Crystal record: LiPbAlBi2 (Pmmm)

LiPbAlBi2 was derived from CuPbAlAs2 (Pmmm; itself a randomly generated crystal) by replacing Cu by Li, then replacing As by Bi.

VASP relaxed the cell in LDA, with PBE PAW potentials (Li_sv, Al, Pb_d, Bi_d), a 520 eV cutoff, Gaussian smearing of 0.1 eV. A copy was also relaxed with the machine-learned potential PET-OMAD-S.

Computing times, on virtual CPUs of a shared server
Method | k-points | One run
LDA (VASP) | 11×9×6 | 2.4 min on 4 CPUs
r2SCAN (VASP) | 11×9×6 | 13 min on 4 CPUs
PET-OMAD-S | n/a | under 1 s on 1 CPU
One run is the wall time to compute the 5-atom cell from scratch, at fixed geometry with those k-points, plus any analysis of its bands, orbitals and charges, which differs between methods.

The cell's proportions changed by 34% as it relaxed. The density of states is a broadened average over interpolated bands, and can be 20% or more from the value at the Fermi level itself.

The crystal is orthorhombic (Pmmm). Its primitive cell in POSCAR format:
LiPbAlBi2
1.0
3.5254 0 0
0 4.6712 0
0 0 9.0924
Al Li Bi Pb
1 1 2 1
Direct
0.5 0.5 0
0.5 0.5 0.5
0 0.5 0.2448
0 0.5 0.7552
0 0 0.5

Method | Formation energy (eV/atom) | Volume per atom (Å³) | Density of states at E_F (states/eV per atom)
LDA | 0.165 | 29.95 | 0.52
PET-OMAD-S | 0.155 | 31.72 | n/a

It has no band gap in LDA.

At 0 K, PET-OMAD-S finds it unstable, with imaginary vibration at the zone centre (down to 26i cm⁻¹). In LDA it is unstable against its elements.